Relaxed structures: Si/Si0.90625Sn0.09375 on Si0.90625Sn0.09375(110)

Each layer is strained to the substrate's lattice, and an alloy is one quasirandom cell.

Bulk Si, strained in its (110) plane (Si), relaxed in r2SCAN+rVV10:
{"group": "Imma", "cell": {"a": 3.808, "b": 3.914, "c": 5.535}, "sites": [["Si", "4e", 0, 0.25, 0.1234]]}

Bulk Si0.90625Sn0.09375, strained in its (110) plane (29 Si and 3 Sn atoms), relaxed in r2SCAN+rVV10:
32
Lattice="7.8277 0 0 0 11.07 0 0 0 7.825" pbc="T T T"
Si 3.936 0.028 1
Si 7.818 0.051 1.02
Si 1.935 4.118 0.999
Si 5.884 4.099 1.014
Si 0.001 5.479 1.002
Si 5.897 9.704 1.012
Si 3.903 5.382 1.111
Si 1.949 9.812 1.11
Si 5.869 8.195 2.825
Si 3.917 1.44 2.916
Si 7.824 1.439 2.917
Si 5.889 2.746 2.933
Si 1.936 2.765 2.916
Si 0.014 6.893 2.915
Si 3.893 6.885 2.91
Si 1.953 8.311 2.926
Si 1.945 9.824 4.745
Si 3.922 5.412 4.752
Si 3.828 0.129 4.87
Si 0.091 0.153 4.855
Si 1.935 4.122 4.869
Si 5.882 4.101 4.851
Si 7.805 5.507 4.87
Sn 5.889 9.701 4.877
Si 5.868 2.767 6.846
Sn 1.85 8.417 6.837
Si 0.019 1.415 6.866
Si 3.894 1.413 6.865
Si 1.956 2.793 6.866
Sn 3.996 6.794 6.861
Si 7.751 6.791 6.869
Si 5.995 8.293 6.976

A superlattice of the two layers (122 Si and 6 Sn atoms), relaxed in r2SCAN:
128
Lattice="7.8277 0 0 0 11.07 0 0 0 30.8809" pbc="T T T"
Si 3.94 0.035 0.935
Si 7.819 0.075 0.974
Si 1.937 4.111 0.985
Si 5.888 4.078 0.977
Si 7.817 5.478 0.966
Si 5.904 9.724 0.994
Si 3.92 5.376 1.12
Si 1.949 9.832 1.09
Si -0.001 6.929 2.849
Si 3.931 1.391 2.875
Si 7.817 1.391 2.92
Si 1.949 2.726 2.89
Si 5.883 2.743 2.912
Si 3.919 6.925 2.895
Si 1.959 8.299 2.886
Si 5.875 8.301 2.882
Si 1.962 4.162 4.775
Si 5.87 4.18 4.786
Si 0.007 5.535 4.77
Si 3.911 5.543 4.808
Si 1.962 9.671 4.807
Si 5.869 9.678 4.799
Si 0.003 11.031 4.795
Si 3.915 11.046 4.777
Si 0.001 1.386 6.686
Si 3.915 1.389 6.68
Si 1.957 2.757 6.682
Si 5.873 2.759 6.683
Si 0.004 6.923 6.69
Si 3.913 6.923 6.717
Si 1.959 8.287 6.714
Si 5.871 8.284 6.701
Si 1.957 4.151 8.594
Si 5.872 4.151 8.598
Si 0.001 5.518 8.595
Si 3.914 5.515 8.605
Si 1.957 9.696 8.605
Si 5.872 9.693 8.596
Si 0 11.062 8.598
Si 3.915 11.062 8.594
Si 0 1.391 10.504
Si 3.914 1.391 10.504
Si 1.956 2.755 10.502
Si 5.872 2.755 10.506
Si 0.001 6.92 10.503
Si 3.913 6.92 10.502
Si 1.957 8.291 10.503
Si 5.871 8.287 10.494
Si 1.955 4.149 12.412
Si 5.871 4.152 12.414
Si 0 5.521 12.414
Si 3.913 5.517 12.402
Si 1.956 9.697 12.401
Si 5.871 9.694 12.389
Si 3.915 11.06 12.41
Si 7.825 11.06 12.407
Si 3.917 1.38 14.33
Si 7.821 1.377 14.324
Si 1.954 2.739 14.316
Si 5.87 2.756 14.327
Si 3.914 6.933 14.288
Si 7.825 6.932 14.316
Si 1.957 8.294 14.295
Si 5.868 8.3 14.287
Si 1.957 4.167 16.196
Si 5.867 4.182 16.221
Si 0.012 5.526 16.22
Si 3.898 5.531 16.18
Si 1.958 9.677 16.206
Si 5.865 9.675 16.203
Si 0 11.038 16.229
Si 3.909 11.052 16.248
Si 5.867 8.188 18.03
Si 0.008 1.442 18.081
Si 3.901 1.441 18.127
Si 1.944 2.797 18.112
Si 5.878 2.761 18.106
Si 3.888 6.886 18.101
Si 1.952 8.305 18.125
Si 0.016 6.891 18.153
Si 3.925 5.393 19.93
Si 1.938 9.849 19.924
Si 0.089 0.186 20.047
Si 3.825 0.144 20.084
Si 1.93 4.119 20.083
Si 5.884 4.08 20.054
Si 7.799 5.499 20.09
Sn 5.892 9.72 20.066
Sn 3.998 6.799 22.034
Sn 1.847 8.423 22.013
Si 0.018 1.422 22.073
Si 3.892 1.416 22.08
Si 1.956 2.796 22.078
Si 5.866 2.767 22.055
Si 7.746 6.796 22.075
Si 5.995 8.305 22.169
Si 3.933 0.028 24.028
Si 7.819 0.051 24.044
Si 1.936 4.128 24.028
Si 5.881 4.108 24.039
Si -0.001 5.487 24.032
Si 5.895 9.707 24.039
Si 3.904 5.397 24.126
Si 1.948 9.808 24.126
Si 3.916 1.44 25.939
Si 7.824 1.441 25.939
Si 1.937 2.77 25.941
Si 0.012 6.901 25.941
Si 3.895 6.894 25.935
Si 5.869 8.206 25.859
Si 1.953 8.314 25.95
Si 5.887 2.749 25.954
Si 3.924 5.422 27.781
Si 1.944 9.821 27.776
Si 3.825 0.129 27.891
Si 0.093 0.155 27.879
Si 1.936 4.133 27.889
Si 5.882 4.107 27.869
Si 7.804 5.512 27.887
Sn 5.889 9.701 27.925
Si 0.026 1.432 29.879
Si 3.891 1.424 29.871
Si 1.96 2.814 29.886
Si 5.869 2.77 29.855
Sn 3.995 6.785 29.912
Si 7.751 6.784 29.89
Sn 1.848 8.417 29.879
Si 5.997 8.285 30.03
